Relaxed structures from a DFT study of these cases:
- a parallel bilayer of MoS2 in AbA BcB stacking; under a vertical pressure of 0.5 GPa, sites lettered from the bottom, anions in capitals
- a parallel bilayer of MoS2 midway between AbA BcB and AbA CaC stacking; under a vertical pressure of 0.5 GPa, sites lettered from the bottom, anions in capitals
- a parallel bilayer of MoS2 in AbA AbA stacking; under a vertical pressure of 0.5 GPa, sites lettered from the bottom, anions in capitals
- a parallel bilayer of MoS2 sliding from AbA BcB to AbA CaC stacking; under a vertical pressure of 0.5 GPa, sites lettered from the bottom, anions in capitals
- a parallel bilayer of MoS2 with its upper layer shifted 1/6 of the cell's long diagonal from AbA AbA stacking; under a vertical pressure of 0.5 GPa, sites lettered from the bottom, anions in capitals
- a parallel bilayer of MoS2 with its upper layer shifted 5/12 of the cell's long diagonal from AbA AbA stacking; under a vertical pressure of 0.5 GPa, sites lettered from the bottom, anions in capitals

They can include metastable forms, forms that only their symmetry keeps from distorting, and reference structures, such as a clean host or a free molecule. Many lattices were held, and may come from another functional.

A free-standing sheet (2 Mo and 4 S atoms), relaxed in r2SCAN+rVV10 under a vertical pressure of 0.5 GPa:
6
Lattice="2.7463 -1.5856 0 2.7463 1.5856 0 0 0 24" pbc="T T F"
S 0 0 7.073
Mo 1.831 0 8.63
S 0 0 10.188
S 0 0 13.812
Mo 1.831 0 15.37
S 0 0 16.927

A free-standing sheet (2 Mo and 4 S atoms), relaxed in r2SCAN+rVV10 with the layers' lateral shift held under a vertical pressure of 0.5 GPa:
6
Lattice="2.7463 -1.5856 0 2.7463 1.5856 0 0 0 24" pbc="T T F"
S 0.003 0 7.192
Mo 1.831 0 8.749
S 5.489 0 10.307
S 0.919 0 13.693
Mo 2.746 0 15.251
S 0.913 0 16.808

A free-standing sheet (2 Mo and 4 S atoms), relaxed in r2SCAN+rVV10 under a vertical pressure of 0.5 GPa:
6
Lattice="2.7463 -1.5856 0 2.7463 1.5856 0 0 0 24" pbc="T T F"
S 0 0 7.361
Mo 1.831 0 8.918
S 0 0 10.476
S 1.831 0 13.525
Mo 3.662 0 15.082
S 1.831 0 16.639

A free-standing sheet (2 Mo and 4 S atoms), relaxed in r2SCAN+rVV10 with the layers' lateral shift held under a vertical pressure of 0.5 GPa:
6
Lattice="2.7463 -1.5856 0 2.7463 1.5856 0 0 0 24" pbc="T T F"
S 5.491 0 7.334
Mo 1.831 0 8.89
S 0.002 0 10.448
S 2.287 0 13.552
Mo 4.12 0 15.109
S 2.29 0 16.667

A free-standing sheet (2 Mo and 4 S atoms), relaxed in r2SCAN+rVV10 with the layers' lateral shift held under a vertical pressure of 0.5 GPa:
6
Lattice="2.7463 -1.5856 0 2.7463 1.5856 0 0 0 24" pbc="T T F"
S 0 0 7.312
Mo 1.831 0 8.869
S 0 0 10.426
S 2.746 0 13.574
Mo 4.577 0 15.131
S 2.746 0 16.688

A free-standing sheet (2 Mo and 4 S atoms), relaxed in rev-vdW-DF2 under a vertical pressure of 0.5 GPa:
6
Lattice="2.7394 -1.5816 0 2.7394 1.5816 0 0 0 24" pbc="T T F"
S 0 0 7.079
Mo 1.826 0 8.648
S 0 0 10.219
S 0 0 13.781
Mo 1.826 0 15.352
S 0 0 16.921

A free-standing sheet (2 Mo and 4 S atoms), relaxed in rev-vdW-DF2 with the layers' lateral shift held under a vertical pressure of 0.5 GPa:
6
Lattice="2.7394 -1.5816 0 2.7394 1.5816 0 0 0 24" pbc="T T F"
S 0.003 0 7.2
Mo 1.827 0 8.769
S 5.475 0 10.34
S 0.916 0 13.66
Mo 2.739 0 15.231
S 0.91 0 16.8

A free-standing sheet (2 Mo and 4 S atoms), relaxed in rev-vdW-DF2 under a vertical pressure of 0.5 GPa:
6
Lattice="2.7394 -1.5816 0 2.7394 1.5816 0 0 0 24" pbc="T T F"
S 0 0 7.381
Mo 1.826 0 8.95
S 0 0 10.521
S 1.826 0 13.48
Mo 3.653 0 15.05
S 1.826 0 16.62

A free-standing sheet (2 Mo and 4 S atoms), relaxed in rev-vdW-DF2 with the layers' lateral shift held under a vertical pressure of 0.5 GPa:
6
Lattice="2.7394 -1.5816 0 2.7394 1.5816 0 0 0 24" pbc="T T F"
S 5.477 0 7.348
Mo 1.826 0 8.917
S 0.002 0 10.488
S 2.281 0 13.512
Mo 4.109 0 15.083
S 2.284 0 16.652

A free-standing sheet (2 Mo and 4 S atoms), relaxed in rev-vdW-DF2 with the layers' lateral shift held under a vertical pressure of 0.5 GPa:
6
Lattice="2.7394 -1.5816 0 2.7394 1.5816 0 0 0 24" pbc="T T F"
S 0 0 7.321
Mo 1.826 0 8.891
S 0 0 10.462
S 2.74 0 13.538
Mo 4.566 0 15.109
S 2.739 0 16.679

A free-standing sheet (2 Mo and 4 S atoms), relaxed in optB86b-vdW under a vertical pressure of 0.5 GPa:
6
Lattice="2.7376 -1.5805 0 2.7376 1.5805 0 0 0 24" pbc="T T F"
S 0 0 7.075
Mo 1.825 0 8.645
S 0 0 10.217
S 0 0 13.783
Mo 1.825 0 15.355
S 0 0 16.925

A free-standing sheet (2 Mo and 4 S atoms), relaxed in optB86b-vdW with the layers' lateral shift held under a vertical pressure of 0.5 GPa:
6
Lattice="2.7376 -1.5805 0 2.7376 1.5805 0 0 0 24" pbc="T T F"
S 0.003 0 7.193
Mo 1.825 0 8.763
S 5.472 0 10.334
S 0.916 0 13.666
Mo 2.737 0 15.237
S 0.91 0 16.807

A free-standing sheet (2 Mo and 4 S atoms), relaxed in optB86b-vdW under a vertical pressure of 0.5 GPa:
6
Lattice="2.7376 -1.5805 0 2.7376 1.5805 0 0 0 24" pbc="T T F"
S 0 0 7.372
Mo 1.825 0 8.941
S 0 0 10.513
S 1.825 0 13.487
Mo 3.65 0 15.058
S 1.825 0 16.628

A free-standing sheet (2 Mo and 4 S atoms), relaxed in optB86b-vdW with the layers' lateral shift held under a vertical pressure of 0.5 GPa:
6
Lattice="2.7376 -1.5805 0 2.7376 1.5805 0 0 0 24" pbc="T T F"
S 5.473 0 7.339
Mo 1.825 0 8.908
S 0.002 0 10.48
S 2.28 0 13.521
Mo 4.107 0 15.091
S 2.282 0 16.662

A free-standing sheet (2 Mo and 4 S atoms), relaxed in optB86b-vdW with the layers' lateral shift held under a vertical pressure of 0.5 GPa:
6
Lattice="2.7376 -1.5805 0 2.7376 1.5805 0 0 0 24" pbc="T T F"
S 0 0 7.314
Mo 1.825 0 8.884
S 0 0 10.455
S 2.738 0 13.545
Mo 4.563 0 15.116
S 2.737 0 16.686

A free-standing sheet (2 Mo and 4 S atoms), relaxed in LDA under a vertical pressure of 0.5 GPa:
6
Lattice="2.7023 -1.5602 0 2.7023 1.5602 0 0 0 24" pbc="T T F"
S 0 0 7.109
Mo 1.802 0 8.664
S 0 0 10.221
S 0 0 13.779
Mo 1.802 0 15.336
S 0 0 16.891

A free-standing sheet (2 Mo and 4 S atoms), relaxed in LDA with the layers' lateral shift held under a vertical pressure of 0.5 GPa:
6
Lattice="2.7023 -1.5602 0 2.7023 1.5602 0 0 0 24" pbc="T T F"
S 0.003 0 7.247
Mo 1.802 0 8.802
S 5.402 0 10.359
S 0.904 0 13.641
Mo 2.702 0 15.198
S 0.898 0 16.753

A free-standing sheet (2 Mo and 4 S atoms), relaxed in LDA under a vertical pressure of 0.5 GPa:
6
Lattice="2.7023 -1.5602 0 2.7023 1.5602 0 0 0 24" pbc="T T F"
S 0 0 7.47
Mo 1.802 0 9.025
S 0 0 10.583
S 1.802 0 13.417
Mo 3.603 0 14.974
S 1.802 0 16.53

A free-standing sheet (2 Mo and 4 S atoms), relaxed in LDA with the layers' lateral shift held under a vertical pressure of 0.5 GPa:
6
Lattice="2.7023 -1.5602 0 2.7023 1.5602 0 0 0 24" pbc="T T F"
S 5.403 0 7.43
Mo 1.801 0 8.985
S 0.002 0 10.543
S 2.251 0 13.457
Mo 4.054 0 15.014
S 2.253 0 16.57

A free-standing sheet (2 Mo and 4 S atoms), relaxed in LDA with the layers' lateral shift held under a vertical pressure of 0.5 GPa:
6
Lattice="2.7023 -1.5602 0 2.7023 1.5602 0 0 0 24" pbc="T T F"
S 5.404 0 7.399
Mo 1.802 0 8.954
S 0.001 0 10.512
S 2.703 0 13.488
Mo 4.504 0 15.046
S 2.702 0 16.601

A free-standing sheet (2 Mo and 4 S atoms), relaxed in r2SCAN+rVV10 with the layers' lateral shift held under a vertical pressure of 0.5 GPa:
6
Lattice="2.7463 -1.5856 0 2.7463 1.5856 0 0 0 24" pbc="T T F"
S 2.746 1.582 7.259
Mo 1.831 -0.001 8.817
S 2.746 -1.582 10.374
S 2.746 0.392 13.626
Mo 4.577 0.397 15.183
S 2.746 0.4 16.741
